Relaxed structures: P4/mmm TiAl(110) on Pbam PbZrO3(001)

4 cells of TiAl(110) on 1 of PbZrO3(001), with [1-1-1] along [100]; the film is strained by +5.0% and +2.6% in the plane and −3.4% along its normal. The learned potential PET-MAD placed the film on the substrate, for up to three pairs of terminations. DFT then relaxed up to 6 Å on each side of the interface, with the rest of the substrate held and the rest of the film rigid, and the same atoms of each slab alone.

The interface (24 Al, 72 O, 24 Pb, 24 Ti and 24 Zr atoms), relaxed in r2SCAN+rVV10:
168
Lattice="5.8805 0 0 0 11.8044 0 0 0 48" pbc="T T F"
Pb 0.816 1.592 6.763
Pb 3.759 4.315 6.762
Pb 1.85 7.668 7.105
O 4.185 7.847 7.067
O 1.24 9.854 7.066
Pb 4.792 10.034 7.099
O 4.606 2.264 7.229
O 1.671 3.641 7.228
O 0.28 0.316 8.656
O 3.228 5.578 8.661
O 0.258 6.092 8.897
O 3.192 11.617 8.894
Zr 4.489 7.271 9.032
Zr 1.544 10.436 9.031
Zr 4.364 1.495 9.166
Zr 1.427 4.406 9.165
O 2.529 8.52 9.171
O 5.467 9.186 9.171
O 2.973 2.888 9.673
O 0.034 3.013 9.67
O 4.12 7.146 11.096
O 1.182 10.557 11.095
O 4.71 1.018 11.175
Pb 1.242 1.543 11.153
Pb 4.179 4.365 11.153
O 1.774 4.884 11.176
Pb 1.685 7.46 11.164
Pb 4.629 10.252 11.166
O 0.182 2.816 12.937
O 3.122 3.086 12.937
O 2.759 8.718 12.937
O 5.699 8.989 12.937
Zr 4.36 1.469 13.202
Zr 1.42 4.433 13.202
Zr 4.46 7.371 13.202
Zr 1.52 10.335 13.202
O 2.94 0 13.383
O 0 5.902 13.383
O 0 0 13.59
O 2.94 5.902 13.59
Pb 1.189 1.45 15.248
O 4.562 1.858 15.248
O 1.622 4.045 15.248
Pb 4.129 4.452 15.248
Pb 1.752 7.352 15.248
O 4.259 7.76 15.248
O 1.319 9.947 15.248
Pb 4.692 10.354 15.248
O 0 0 16.905
O 2.94 5.902 16.905
O 2.94 0 17.113
O 0 5.902 17.113
Zr 4.36 1.469 17.293
Zr 1.42 4.433 17.293
Zr 4.46 7.371 17.293
Zr 1.52 10.335 17.293
O 0.182 2.816 17.558
O 3.122 3.086 17.558
O 2.759 8.718 17.558
O 5.699 8.989 17.558
O 4.705 1.11 19.344
Pb 1.231 1.52 19.344
Pb 4.172 4.382 19.344
O 1.764 4.792 19.344
O 4.116 7.013 19.344
Pb 1.709 7.422 19.344
Pb 4.649 10.284 19.344
O 1.176 10.694 19.344
O 0.182 2.816 21.13
O 3.122 3.086 21.13
O 2.759 8.718 21.13
O 5.699 8.989 21.13
Zr 4.36 1.469 21.395
Zr 1.42 4.433 21.395
Zr 4.46 7.371 21.395
Zr 1.52 10.335 21.395
O 2.94 0 21.576
O 0 5.902 21.576
O 0 0 21.783
O 2.94 5.902 21.783
Pb 1.189 1.45 23.441
O 4.562 1.858 23.441
O 1.622 4.045 23.441
Pb 4.129 4.452 23.441
Pb 1.752 7.352 23.441
O 4.259 7.76 23.441
O 1.319 9.947 23.441
Pb 4.692 10.354 23.441
O 0 0 25.098
O 2.94 5.902 25.098
O 0 5.902 25.252
O 2.941 -0.001 25.461
Zr 4.381 1.493 25.492
Zr 1.415 4.429 25.483
Zr 4.465 7.374 25.483
Zr 1.5 10.311 25.492
O 0.209 2.793 25.75
O 3.148 3.114 25.703
O 2.733 8.69 25.704
O 5.67 9.012 25.75
Pb 4.206 4.369 27.462
O 1.716 4.87 27.52
O 4.164 6.934 27.52
Pb 1.673 7.434 27.461
O 4.705 1.171 27.562
Pb 1.28 1.359 27.582
Pb 4.598 10.443 27.579
O 1.175 10.633 27.562
O 2.948 2.94 28.835
O 2.931 8.863 28.834
Zr 1.534 4.385 29.539
Zr 4.344 7.418 29.54
Zr 4.31 1.561 29.619
Zr 1.568 10.24 29.619
O 2.939 -0.001 29.823
O 5.879 -0.001 29.849
O 0.054 2.941 29.797
O 5.879 5.901 29.828
O 5.825 8.861 29.798
O 2.939 5.902 29.949
Al 5.879 5.9 31.714
Al 5.879 11.802 31.715
Ti 5.873 2.942 31.871
Ti 2.939 5.899 31.916
Ti 0.003 8.859 31.872
Ti 2.938 11.801 31.894
Al 2.943 2.958 31.993
Al 2.934 8.842 31.993
Ti 4.476 1.407 33.727
Al 1.467 1.474 33.693
Al 4.413 4.417 33.7
Ti 1.395 4.485 33.724
Ti 4.481 7.313 33.724
Al 1.463 7.382 33.699
Al 4.409 10.325 33.694
Ti 1.4 10.392 33.727
Al 2.939 2.948 35.589
Ti 5.878 2.948 35.603
Ti 2.938 5.899 35.602
Al 5.878 5.899 35.629
Ti 5.878 8.85 35.603
Al 2.937 8.85 35.589
Ti 2.938 11.801 35.6
Al 5.878 11.802 35.629
Al 1.468 1.475 37.498
Ti 4.408 1.471 37.499
Ti 1.468 4.422 37.499
Al 4.409 4.426 37.498
Al 1.468 7.377 37.498
Ti 4.408 7.373 37.499
Ti 1.468 10.325 37.499
Al 4.409 10.328 37.498
Ti 2.939 -0.001 39.383
Al 5.878 0 39.434
Al 2.937 2.952 39.434
Ti 5.879 2.95 39.383
Ti 2.939 5.902 39.383
Al 5.878 5.903 39.434
Al 2.937 8.854 39.434
Ti 5.879 8.853 39.383
Al 1.466 1.475 41.302
Ti 4.401 1.473 41.272
Ti 1.461 4.424 41.272
Al 4.406 4.426 41.302
Al 1.466 7.377 41.302
Ti 4.401 7.375 41.272
Ti 1.461 10.326 41.272
Al 4.406 10.329 41.302

The strained slab of P4/mmm TiAl(110) alone (24 Al and 24 Ti atoms), relaxed in r2SCAN+rVV10:
48
Lattice="5.8805 0 0 0 11.8044 0 0 0 23.04" pbc="T T F"
Al 2.936 2.942 6.791
Ti 5.874 2.941 6.806
Ti 2.936 5.893 6.806
Al 5.876 5.893 6.791
Al 2.936 8.844 6.791
Ti 5.875 8.843 6.806
Ti 2.934 11.794 6.806
Al 5.876 11.795 6.791
Al 1.466 1.467 8.622
Al 4.406 4.418 8.623
Al 1.466 7.369 8.622
Al 4.406 10.32 8.623
Ti 4.406 1.467 8.69
Ti 1.467 4.418 8.69
Ti 4.406 7.369 8.69
Ti 1.466 10.32 8.69
Al 2.937 2.943 10.569
Ti 5.877 2.942 10.581
Ti 2.937 5.893 10.581
Al 5.878 5.894 10.569
Al 2.937 8.845 10.569
Ti 5.877 8.845 10.581
Ti 2.937 11.795 10.581
Al 5.877 11.796 10.569
Al 1.468 1.469 12.461
Ti 4.408 1.466 12.463
Ti 1.467 4.417 12.463
Al 4.409 4.42 12.461
Al 1.468 7.371 12.461
Ti 4.408 7.368 12.463
Ti 1.467 10.319 12.463
Al 4.409 10.322 12.461
Ti 5.879 2.945 14.347
Ti 2.938 5.896 14.347
Ti 5.879 8.847 14.347
Ti 2.938 11.798 14.347
Al 2.937 2.946 14.398
Al 5.877 5.897 14.398
Al 2.937 8.848 14.398
Al 5.877 11.799 14.398
Ti 4.401 1.467 16.236
Ti 1.461 4.418 16.236
Ti 4.401 7.37 16.236
Ti 1.461 10.321 16.236
Al 1.466 1.47 16.266
Al 4.406 4.421 16.266
Al 1.466 7.372 16.266
Al 4.406 10.323 16.266

The interface (24 Al, 72 O, 24 Pb, 24 Ti and 24 Zr atoms), relaxed in r2SCAN+rVV10:
168
Lattice="5.8805 0 0 0 11.8044 0 0 0 48" pbc="T T F"
Pb 1.123 1.361 6.865
Pb 4.069 4.543 6.873
Pb 1.805 7.257 6.88
Pb 4.75 10.448 6.88
O 4.814 0.945 7.003
O 1.878 4.953 7.004
O 3.997 6.843 7.006
O 1.06 10.867 7.005
O 0.334 2.697 8.685
O 3.272 3.201 8.684
O 2.614 8.608 8.685
O 5.556 9.095 8.68
Zr 4.384 1.483 8.97
Zr 1.443 4.419 8.971
O 5.875 5.896 9.038
Zr 4.435 7.383 8.97
Zr 1.496 10.324 8.97
O 2.944 11.802 9.041
O 2.935 5.903 9.508
O 5.878 11.8 9.51
Pb 1.174 1.439 11.045
O 4.551 1.85 11.033
O 1.608 4.05 11.033
Pb 4.113 4.468 11.046
Pb 1.763 7.347 11.047
O 4.275 7.749 11.032
O 1.337 9.956 11.033
Pb 4.701 10.369 11.047
O 0 0 12.697
O 2.94 5.902 12.697
O 2.94 0 12.904
O 0 5.902 12.904
Zr 4.36 1.469 13.084
Zr 1.42 4.433 13.084
Zr 4.46 7.371 13.084
Zr 1.52 10.335 13.084
O 0.182 2.816 13.35
O 3.122 3.086 13.35
O 2.759 8.718 13.35
O 5.699 8.989 13.35
O 4.705 1.11 15.136
Pb 1.231 1.52 15.136
Pb 4.172 4.382 15.136
O 1.764 4.792 15.136
O 4.116 7.013 15.136
Pb 1.709 7.422 15.136
Pb 4.649 10.284 15.136
O 1.176 10.694 15.136
O 0.182 2.816 16.922
O 3.122 3.086 16.922
O 2.759 8.718 16.922
O 5.699 8.989 16.922
Zr 4.36 1.469 17.187
Zr 1.42 4.433 17.187
Zr 4.46 7.371 17.187
Zr 1.52 10.335 17.187
O 2.94 0 17.367
O 0 5.902 17.367
O 0 0 17.574
O 2.94 5.902 17.574
Pb 1.189 1.45 19.232
O 4.562 1.858 19.232
O 1.622 4.045 19.232
Pb 4.129 4.452 19.232
Pb 1.752 7.352 19.232
O 4.259 7.76 19.232
O 1.319 9.947 19.232
Pb 4.692 10.354 19.232
O 0 0 20.89
O 2.94 5.902 20.89
O 2.94 0 21.097
O 0 5.902 21.097
Zr 4.36 1.469 21.277
Zr 1.42 4.433 21.277
Zr 4.46 7.371 21.277
Zr 1.52 10.335 21.277
O 0.182 2.816 21.543
O 3.122 3.086 21.543
O 2.759 8.718 21.543
O 5.699 8.989 21.543
O 4.705 1.11 23.329
Pb 1.231 1.52 23.329
Pb 4.172 4.382 23.329
O 1.764 4.792 23.329
O 4.116 7.013 23.329
Pb 1.709 7.422 23.329
Pb 4.649 10.284 23.329
O 1.176 10.694 23.329
O 3.133 3.081 25.1
O 2.745 8.722 25.1
O 0.215 2.793 25.172
O 5.661 9.016 25.176
Zr 4.367 1.479 25.372
Zr 1.44 4.476 25.395
Zr 4.442 7.326 25.395
Zr 1.514 10.327 25.371
O 0.008 5.91 25.494
O 2.944 11.801 25.59
O 0.002 0.002 25.743
O 2.942 5.902 25.725
Pb 1.229 1.479 27.323
Pb 4.643 10.328 27.312
O 4.512 1.887 27.43
O 1.662 4.077 27.44
O 4.216 7.734 27.439
O 1.373 9.912 27.429
Pb 4.128 4.31 27.509
Pb 1.741 7.474 27.477
O 0.001 5.907 28.674
O 5.88 11.8 28.744
Zr 4.462 1.408 29.492
Zr 1.324 4.529 29.456
Zr 4.55 7.281 29.45
Zr 1.421 10.386 29.483
O 2.941 5.903 29.629
O 2.996 2.995 29.714
O 2.89 8.815 29.723
O 2.937 11.802 29.727
O 0.032 2.928 29.778
O 5.85 8.874 29.789
Al 2.947 2.97 31.59
Al 2.933 8.833 31.596
Ti 2.939 5.9 31.734
Ti 2.938 0.003 31.793
Ti 0.012 2.939 31.794
Ti 5.868 8.86 31.797
Al 5.879 0 31.892
Al 5.879 5.901 31.884
Al 1.471 1.474 33.596
Ti 4.34 1.546 33.62
Ti 1.544 4.364 33.609
Al 4.407 4.431 33.578
Al 1.472 7.369 33.579
Ti 4.334 7.436 33.61
Ti 1.538 10.257 33.618
Al 4.405 10.329 33.594
Al 2.94 2.954 35.52
Ti 5.878 2.951 35.491
Ti 2.938 5.901 35.491
Al 5.88 5.9 35.476
Ti 0 8.849 35.491
Al 2.939 8.848 35.52
Ti 2.938 11.803 35.491
Al 5.879 11.803 35.48
Al 1.47 1.476 37.387
Ti 4.409 1.473 37.389
Ti 1.469 4.424 37.389
Al 4.41 4.427 37.387
Al 1.47 7.378 37.387
Ti 4.409 7.375 37.389
Ti 1.469 10.326 37.389
Al 4.41 10.329 37.387
Ti 2.94 0.001 39.272
Al 5.879 0.002 39.324
Ti 0 2.952 39.272
Al 2.938 2.953 39.324
Ti 2.94 5.903 39.272
Al 5.879 5.904 39.324
Ti 0 8.854 39.272
Al 2.938 8.855 39.324
Al 1.467 1.477 41.192
Ti 4.402 1.474 41.162
Ti 1.462 4.426 41.162
Al 4.407 4.428 41.192
Al 1.467 7.379 41.192
Ti 4.402 7.377 41.162
Ti 1.462 10.328 41.162
Al 4.407 10.33 41.192

The interface (24 Al, 72 O, 24 Pb, 24 Ti and 24 Zr atoms), relaxed in r2SCAN+rVV10:
168
Lattice="5.8805 0 0 0 11.8044 0 0 0 48" pbc="T T F"
O 0.055 2.835 6.738
O 2.994 3.064 6.74
O 2.888 8.742 6.736
O 5.832 8.959 6.726
O 2.938 0.002 7.013
Zr 4.312 1.585 7.04
Zr 1.372 4.317 7.042
O 5.872 5.895 7.018
Zr 4.505 7.492 7.04
Zr 1.564 10.216 7.043
O 2.937 5.903 7.323
O 0.001 11.802 7.323
Pb 1.255 1.322 8.838
Pb 4.201 4.589 8.835
Pb 1.68 7.224 8.847
Pb 4.617 10.495 8.854
O 4.401 1.775 8.98
O 1.453 4.12 8.981
O 4.426 7.681 8.981
O 1.484 10.019 8.982
O 0.002 0 10.578
O 2.937 5.905 10.574
O 5.878 5.901 10.916
O 2.945 11.802 10.914
Zr 4.368 1.481 11.057
Zr 1.427 4.426 11.055
Zr 4.452 7.381 11.056
Zr 1.513 10.328 11.056
O 0.182 2.816 11.313
O 3.122 3.086 11.313
O 2.759 8.718 11.313
O 5.699 8.989 11.313
O 4.705 1.11 13.099
Pb 1.231 1.52 13.099
Pb 4.172 4.382 13.099
O 1.764 4.792 13.099
O 4.116 7.013 13.099
Pb 1.709 7.422 13.099
Pb 4.649 10.284 13.099
O 1.176 10.694 13.099
O 0.182 2.816 14.885
O 3.122 3.086 14.885
O 2.759 8.718 14.885
O 5.699 8.989 14.885
Zr 4.36 1.469 15.15
Zr 1.42 4.433 15.15
Zr 4.46 7.371 15.15
Zr 1.52 10.335 15.15
O 2.94 0 15.331
O 0 5.902 15.331
O 0 0 15.538
O 2.94 5.902 15.538
Pb 1.189 1.45 17.195
O 4.562 1.858 17.195
O 1.622 4.045 17.195
Pb 4.129 4.452 17.195
Pb 1.752 7.352 17.195
O 4.259 7.76 17.195
O 1.319 9.947 17.195
Pb 4.692 10.354 17.195
O 0 0 18.853
O 2.94 5.902 18.853
O 2.94 0 19.06
O 0 5.902 19.06
Zr 4.36 1.469 19.241
Zr 1.42 4.433 19.241
Zr 4.46 7.371 19.241
Zr 1.52 10.335 19.241
O 0.182 2.816 19.506
O 3.122 3.086 19.506
O 2.759 8.718 19.506
O 5.699 8.989 19.506
O 4.705 1.11 21.292
Pb 1.231 1.52 21.292
Pb 4.172 4.382 21.292
O 1.764 4.792 21.292
O 4.116 7.013 21.292
Pb 1.709 7.422 21.292
Pb 4.649 10.284 21.292
O 1.176 10.694 21.292
O 0.182 2.816 23.078
O 3.122 3.086 23.078
O 2.759 8.718 23.078
O 5.699 8.989 23.078
Zr 4.36 1.469 23.343
Zr 1.42 4.433 23.343
Zr 4.46 7.371 23.343
Zr 1.52 10.335 23.343
O 2.94 0 23.524
O 0 5.902 23.524
O 0 0 23.731
O 2.94 5.902 23.731
Pb 1.244 1.424 25.373
O 4.535 1.851 25.385
O 1.568 4.059 25.389
Pb 4.17 4.478 25.383
Pb 1.705 7.315 25.375
O 4.312 7.75 25.39
O 1.352 9.948 25.385
Pb 4.627 10.39 25.368
O 2.94 5.904 27.023
O 2.943 11.801 27.022
O 0 5.902 27.119
O 0 11.803 27.054
Zr 4.357 1.481 27.405
Zr 1.405 4.409 27.413
Zr 4.475 7.394 27.408
Zr 1.521 10.323 27.4
O 2.971 2.984 27.629
O 2.916 8.824 27.648
O 0.029 2.912 27.694
O 5.856 8.888 27.704
Pb 1.472 1.385 29.281
Pb 4.282 4.494 29.273
Pb 1.599 7.316 29.266
Pb 4.406 10.409 29.272
O 4.372 1.24 29.604
O 1.622 4.664 29.606
O 4.263 7.131 29.606
O 1.514 10.571 29.604
Ti 4.412 1.436 31.482
Ti 1.531 4.463 31.487
Ti 4.353 7.338 31.485
Ti 1.476 10.37 31.481
Al 1.457 1.531 32.02
Al 4.448 4.363 32.018
Al 1.439 7.44 32.016
Al 4.428 10.271 32.017
Al 2.951 2.949 33.713
Al 0.003 5.902 33.68
Ti 2.942 5.902 33.742
Al 2.936 8.854 33.712
Al 0.003 11.803 33.687
Ti 0.009 2.951 33.804
Ti 5.877 8.852 33.803
Ti 2.943 11.803 33.75
Al 1.475 1.471 35.64
Al 4.414 4.429 35.639
Al 1.472 7.374 35.639
Al 4.411 10.331 35.64
Ti 4.412 1.466 35.685
Ti 1.475 4.437 35.683
Ti 4.41 7.365 35.683
Ti 1.474 10.336 35.685
Al 0.004 0.001 37.556
Ti 0.003 2.949 37.558
Al 2.944 2.952 37.556
Al 0.004 5.903 37.556
Ti 2.943 5.9 37.558
Ti 0.003 8.851 37.558
Al 2.944 8.854 37.556
Ti 2.943 11.802 37.558
Ti 4.414 1.477 39.441
Ti 1.474 4.428 39.441
Ti 4.414 7.379 39.441
Ti 1.474 10.33 39.441
Al 1.472 1.478 39.493
Al 4.413 4.429 39.493
Al 1.472 7.38 39.493
Al 4.413 10.331 39.493
Ti 2.936 -0.001 41.331
Ti 5.877 2.95 41.331
Ti 2.936 5.901 41.331
Ti 5.877 8.852 41.331
Al 0.001 0.001 41.361
Al 2.941 2.953 41.361
Al 0.001 5.904 41.361
Al 2.941 8.855 41.361
